Relaxed structures: PbTiO3/LaAl0.25Sc0.75O3 on LaAl0.25Sc0.75O3(001)

Each layer is strained to the substrate's lattice, and an alloy is one ordered cell. In a superlattice, the layers' middles were held while the interfaces relaxed.

Bulk PbTiO3, strained in its (001) plane, started from a⁻a⁻c⁻ tilts (PbTiO3), relaxed in r2SCAN:
{"group": "C2/c", "cell": {"a": 9.607, "b": 5.64, "c": 5.64, "beta": 125.94}, "sites": [["O", "4e", 0, 0.2238, 0.25], ["O", "8f", 0.2354, 0.4994, 0.2348], ["Pb", "4e", 0, 0.2536, 0.75], ["Ti", "4d", 0.25, 0.25, 0.5]]}

A superlattice of the two layers (3 Al, 11 La, 72 O, 13 Pb, 8 Sc and 13 Ti atoms), relaxed in r2SCAN:
120
Lattice="5.64 0 0 0 5.64 0 0.0518 0.0144 47.2656" pbc="T T T"
Ti 2.774 2.733 0.021
Al 0.025 5.557 0.057
O 4.227 1.423 0.302
O 4.283 4.253 0.325
O 0.351 0.079 1.918
La 5.638 2.732 1.917
O 2.477 2.913 1.943
La 2.818 5.519 1.908
O 3.884 1.069 3.665
O 4.578 3.899 3.68
Sc 5.624 0.025 3.994
Sc 2.846 2.83 3.995
O 1.094 1.746 4.296
O 1.729 4.558 4.305
La 2.794 0.178 6.028
O 3.302 2.703 6.001
La 0.047 3.025 6.036
O 5.197 5.543 6.093
O 1.213 1.518 7.656
O 1.513 4.448 7.651
Al 0.019 0.005 7.996
Sc 2.839 2.825 7.996
O 4.164 1.202 8.34
O 4.465 4.133 8.335
O 0.492 0.114 9.895
La 5.627 2.63 9.945
La 2.883 5.473 9.946
O 2.356 2.956 9.983
O 3.972 1.124 11.608
O 4.549 3.949 11.629
Sc 0.028 0.008 11.994
Sc 2.848 2.828 11.994
O 1.148 1.707 12.358
O 1.724 4.532 12.379
La 2.813 0.183 14.041
O 3.341 2.699 14.004
La 0.07 3.025 14.042
O 5.205 5.542 14.092
O 1.231 1.521 15.642
O 1.526 4.452 15.646
Al 0.027 0.016 15.977
Sc 2.856 2.826 15.984
O 4.18 1.212 16.318
O 4.471 4.145 16.324
O 0.488 0.118 17.862
La 5.638 2.649 17.939
La 2.882 5.473 17.924
O 2.388 2.94 17.965
O 3.994 1.151 19.563
O 4.566 3.94 19.676
Sc 0.049 0.014 19.918
Sc 2.84 2.814 19.972
O 1.735 4.541 20.204
O 1.08 1.78 20.275
Pb 2.805 0.1 21.921
O 3.238 2.832 22.049
La 0.045 3.005 21.992
O 5.415 5.543 22.044
O 1.376 1.511 23.701
O 1.503 4.248 23.722
Ti 5.645 0.135 23.917
Ti 2.878 2.935 23.923
O 4.304 1.428 24.089
O 4.326 4.199 24.124
O 0.271 0.08 25.884
Pb 0.035 2.735 25.904
O 2.686 2.9 25.887
Pb 2.865 5.516 25.913
O 4.287 1.496 27.702
O 4.289 4.321 27.693
Ti 2.867 2.698 27.819
Ti 0.063 5.528 27.811
O 1.481 4.325 27.939
O 1.465 1.496 27.952
O 5.545 0.096 29.768
Pb 0.056 2.654 29.79
O 3.029 2.92 29.769
Pb 2.866 5.475 29.788
O 1.461 1.425 31.599
O 1.462 4.245 31.599
Ti 0.052 0.014 31.71
Ti 2.872 2.834 31.71
O 4.281 1.424 31.821
O 4.282 4.244 31.821
O 0.197 0.014 33.655
Pb 2.89 0.015 33.655
O 2.726 2.834 33.655
Pb 5.673 2.835 33.655
O 4.281 1.424 35.488
O 4.282 4.244 35.488
Ti 0.052 0.014 35.599
Ti 2.872 2.834 35.599
O 1.461 1.425 35.71
O 1.462 4.245 35.71
Pb 2.853 0.014 37.544
O 5.546 0.015 37.544
Pb 0.07 2.834 37.544
O 3.017 2.835 37.544
O 1.462 1.51 39.404
O 1.479 4.331 39.411
Ti 2.879 2.703 39.49
Ti 5.67 5.517 39.518
O 4.287 1.489 39.591
O 4.284 4.304 39.586
O 0.183 0.122 41.471
Pb 5.684 2.545 41.464
O 2.764 2.942 41.471
Pb 2.809 5.38 41.467
O 4.31 1.505 43.345
O 4.278 4.317 43.349
Ti 2.872 2.675 43.406
O 1.463 1.507 43.522
O 1.48 4.328 43.528
Ti 5.66 5.495 43.491
O 5.561 0.105 45.424
Pb 5.655 2.576 45.361
O 3.051 2.923 45.374
Pb 2.809 5.396 45.382
O 1.476 1.441 47.222
O 1.487 4.28 47.203
